Relaxed structures from a DFT study of N2 adsorbed on Si-terminated ZrSi2(021) (axes c < a < b)

They can include metastable forms and reference structures, such as a clean host or a free molecule. Learned potentials proposed many of the starting structures, and made any amorphous part.

A slab (N2Si36Zr18), relaxed in rev-vdW-DF2 with the first 30 atoms held:
56
Lattice="9.9472 0 0 -3.7619 9.2084 0 0 0 25" pbc="T T F"
Si 2.498 0.55 6
Si 4.559 3.619 6
Si 6.621 6.689 6
Si 7.399 1.712 6.352
Si -0.487 4.781 6.352
Si 1.575 7.851 6.352
Zr 9.669 0.187 7.045
Zr 1.783 3.256 7.045
Zr 3.845 6.326 7.045
Zr 4.782 1.242 7.301
Zr 6.844 4.311 7.301
Zr -1.041 7.381 7.301
Si -0.833 2.787 7.994
Si 1.229 5.856 7.994
Si 3.291 8.926 7.994
Si 2.007 0.879 8.345
Si 4.068 3.949 8.345
Si 6.13 7.018 8.345
Si 5.917 2.707 9.291
Si -1.969 5.777 9.291
Si 0.093 8.846 9.291
Si 8.756 0.8 9.642
Si 0.871 3.869 9.642
Si 2.932 6.939 9.642
Zr 3.141 2.345 10.335
Zr 5.202 5.414 10.335
Zr -2.683 8.484 10.335
Zr 6.14 0.33 10.591
Zr 8.202 3.4 10.591
Zr 0.316 6.469 10.591
Si 0.509 1.885 11.291
Si 2.579 4.956 11.276
Si 4.634 8.016 11.276
Si 5.409 3.058 11.661
Si -2.485 6.115 11.661
Si -0.426 9.195 11.656
Si 7.246 1.828 12.599
Si -0.652 4.879 12.599
Si 1.4 7.968 12.585
Si 2.255 2.957 12.994
Si 4.329 6.001 13.021
Si -3.585 9.072 12.994
Zr 4.555 1.393 13.627
Zr -1.267 7.534 13.627
Zr 6.633 4.454 13.654
Zr 1.669 5.57 13.862
Zr 3.722 8.626 13.862
Zr -0.39 2.489 13.984
Si 1.878 0.966 14.418
Si 3.865 4.07 14.539
Si 5.941 7.161 14.539
Si 6.973 1.949 14.928
Si -0.868 5.086 14.928
Si 1.2 8.103 14.923
N -0.167 2.34 16.313
N -0.061 2.268 17.418

A slab (N2Si36Zr18), relaxed in rev-vdW-DF2 with the first 30 atoms held:
56
Lattice="9.9472 0 0 -3.7619 9.2084 0 0 0 25" pbc="T T F"
Si 2.498 0.55 6
Si 4.559 3.619 6
Si 6.621 6.689 6
Si 7.399 1.712 6.352
Si -0.487 4.781 6.352
Si 1.575 7.851 6.352
Zr 9.669 0.187 7.045
Zr 1.783 3.256 7.045
Zr 3.845 6.326 7.045
Zr 4.782 1.242 7.301
Zr 6.844 4.311 7.301
Zr -1.041 7.381 7.301
Si -0.833 2.787 7.994
Si 1.229 5.856 7.994
Si 3.291 8.926 7.994
Si 2.007 0.879 8.345
Si 4.068 3.949 8.345
Si 6.13 7.018 8.345
Si 5.917 2.707 9.291
Si -1.969 5.777 9.291
Si 0.093 8.846 9.291
Si 8.756 0.8 9.642
Si 0.871 3.869 9.642
Si 2.932 6.939 9.642
Zr 3.141 2.345 10.335
Zr 5.202 5.414 10.335
Zr -2.683 8.484 10.335
Zr 6.14 0.33 10.591
Zr 8.202 3.4 10.591
Zr 0.316 6.469 10.591
Si 0.517 1.887 11.277
Si 2.573 4.946 11.277
Si 4.633 8.024 11.291
Si 5.4 3.045 11.661
Si -2.488 6.126 11.656
Si -0.415 9.197 11.661
Si 7.233 1.809 12.598
Si -0.662 4.899 12.585
Si 1.422 7.967 12.598
Si 2.267 2.932 13.021
Si 4.3 6.002 12.994
Si -3.568 9.097 12.994
Zr 6.618 4.464 13.627
Zr -1.268 7.533 13.627
Zr 4.571 1.384 13.654
Zr -0.392 2.501 13.862
Zr 1.66 5.556 13.862
Zr 3.735 8.627 13.982
Si 6.002 7.104 14.415
Si 1.803 1 14.54
Si 3.88 4.091 14.54
Si 7.018 2.015 14.928
Si -0.863 5.034 14.922
Si 1.151 8.089 14.928
N 3.969 8.473 16.31
N 4.081 8.399 17.414

A slab (N2Si36Zr18), relaxed in rev-vdW-DF2 with the first 30 atoms held:
56
Lattice="9.9472 0 0 -3.7619 9.2084 0 0 0 25" pbc="T T F"
Si 2.498 0.55 6
Si 4.559 3.619 6
Si 6.621 6.689 6
Si 7.399 1.712 6.352
Si -0.487 4.781 6.352
Si 1.575 7.851 6.352
Zr 9.669 0.187 7.045
Zr 1.783 3.256 7.045
Zr 3.845 6.326 7.045
Zr 4.782 1.242 7.301
Zr 6.844 4.311 7.301
Zr -1.041 7.381 7.301
Si -0.833 2.787 7.994
Si 1.229 5.856 7.994
Si 3.291 8.926 7.994
Si 2.007 0.879 8.345
Si 4.068 3.949 8.345
Si 6.13 7.018 8.345
Si 5.917 2.707 9.291
Si -1.969 5.777 9.291
Si 0.093 8.846 9.291
Si 8.756 0.8 9.642
Si 0.871 3.869 9.642
Si 2.932 6.939 9.642
Zr 3.141 2.345 10.335
Zr 5.202 5.414 10.335
Zr -2.683 8.484 10.335
Zr 6.14 0.33 10.591
Zr 8.202 3.4 10.591
Zr 0.316 6.469 10.591
Si 0.503 1.884 11.279
Si 2.584 4.958 11.285
Si 4.64 8.033 11.252
Si 5.428 3.027 11.641
Si -2.496 6.151 11.649
Si -0.434 9.196 11.649
Si 7.207 1.823 12.649
Si -0.695 4.909 12.588
Si 1.378 7.987 12.585
Si 2.188 2.916 12.985
Si 4.308 6.006 12.991
Si -3.578 9.083 12.985
Zr 6.608 4.49 13.635
Zr -1.272 7.555 13.647
Zr 4.543 1.433 13.753
Zr 3.72 8.573 13.824
Zr -0.416 2.494 13.87
Zr 1.588 5.584 13.854
Si 1.781 1.007 14.548
Si 5.948 7.174 14.505
Si 3.661 4.193 14.641
Si -0.906 5.042 14.93
Si 1.203 8.113 14.933
N 5.199 3.451 14.987
Si 7.146 1.769 15.114
N 5.466 2.221 15.578

A slab (N2Si36Zr18), relaxed in rev-vdW-DF2 with the first 30 atoms held:
56
Lattice="9.9472 0 0 -3.7619 9.2084 0 0 0 25" pbc="T T F"
Si 2.498 0.55 6
Si 4.559 3.619 6
Si 6.621 6.689 6
Si 7.399 1.712 6.352
Si -0.487 4.781 6.352
Si 1.575 7.851 6.352
Zr 9.669 0.187 7.045
Zr 1.783 3.256 7.045
Zr 3.845 6.326 7.045
Zr 4.782 1.242 7.301
Zr 6.844 4.311 7.301
Zr -1.041 7.381 7.301
Si -0.833 2.787 7.994
Si 1.229 5.856 7.994
Si 3.291 8.926 7.994
Si 2.007 0.879 8.345
Si 4.068 3.949 8.345
Si 6.13 7.018 8.345
Si 5.917 2.707 9.291
Si -1.969 5.777 9.291
Si 0.093 8.846 9.291
Si 8.756 0.8 9.642
Si 0.871 3.869 9.642
Si 2.932 6.939 9.642
Zr 3.141 2.345 10.335
Zr 5.202 5.414 10.335
Zr -2.683 8.484 10.335
Zr 6.14 0.33 10.591
Zr 8.202 3.4 10.591
Zr 0.316 6.469 10.591
Si 0.514 1.882 11.27
Si 2.584 4.955 11.275
Si 4.637 8.012 11.275
Si 5.395 3.081 11.69
Si 7.435 6.118 11.69
Si -0.43 9.198 11.661
Si 7.216 1.844 12.599
Si -0.679 4.901 12.599
Si 1.397 7.97 12.588
Si 2.235 2.932 12.956
Si 4.334 5.998 13.046
Si -3.569 9.1 12.956
Zr 4.551 1.392 13.643
Zr -1.268 7.539 13.643
Zr 6.627 4.457 13.803
Zr -0.396 2.493 13.863
Zr 1.672 5.564 13.853
Zr 3.729 8.626 13.853
Si 1.817 1.007 14.504
Si 3.793 4.007 14.52
Si 5.972 7.251 14.52
Si 7.034 1.909 14.936
Si -0.807 5.044 14.936
Si 1.205 8.099 14.925
N 6.332 4.656 16.125
N 6.184 4.755 17.224

A slab (N2Si36Zr18), relaxed in rev-vdW-DF2 with the first 30 atoms held:
56
Lattice="9.9472 0 0 -3.7619 9.2084 0 0 0 25" pbc="T T F"
Si 2.498 0.55 6
Si 4.559 3.619 6
Si 6.621 6.689 6
Si 7.399 1.712 6.352
Si -0.487 4.781 6.352
Si 1.575 7.851 6.352
Zr 9.669 0.187 7.045
Zr 1.783 3.256 7.045
Zr 3.845 6.326 7.045
Zr 4.782 1.242 7.301
Zr 6.844 4.311 7.301
Zr -1.041 7.381 7.301
Si -0.833 2.787 7.994
Si 1.229 5.856 7.994
Si 3.291 8.926 7.994
Si 2.007 0.879 8.345
Si 4.068 3.949 8.345
Si 6.13 7.018 8.345
Si 5.917 2.707 9.291
Si -1.969 5.777 9.291
Si 0.093 8.846 9.291
Si 8.756 0.8 9.642
Si 0.871 3.869 9.642
Si 2.932 6.939 9.642
Zr 3.141 2.345 10.335
Zr 5.202 5.414 10.335
Zr -2.683 8.484 10.335
Zr 6.14 0.33 10.591
Zr 8.202 3.4 10.591
Zr 0.316 6.469 10.591
Si 0.514 1.881 11.28
Si 2.576 4.951 11.282
Si 4.639 8.021 11.28
Si 5.394 3.059 11.664
Si -2.491 6.128 11.665
Si -0.43 9.197 11.665
Si 7.223 1.831 12.594
Si -0.662 4.9 12.595
Si 1.399 7.968 12.594
Si 2.258 2.937 13.001
Si 4.321 6.007 13.002
Si -3.563 9.074 13.006
Zr 4.559 1.393 13.639
Zr 6.62 4.462 13.64
Zr -1.263 7.53 13.644
Zr -0.394 2.492 13.871
Zr 1.668 5.561 13.877
Zr 3.729 8.632 13.87
Si 1.816 1.01 14.53
Si 3.881 4.074 14.519
Si 5.935 7.145 14.532
Si 7.025 1.963 14.932
Si -0.862 5.03 14.932
Si 1.203 8.106 14.93
N 2.263 5.657 17.77
N 3.079 5.814 18.493
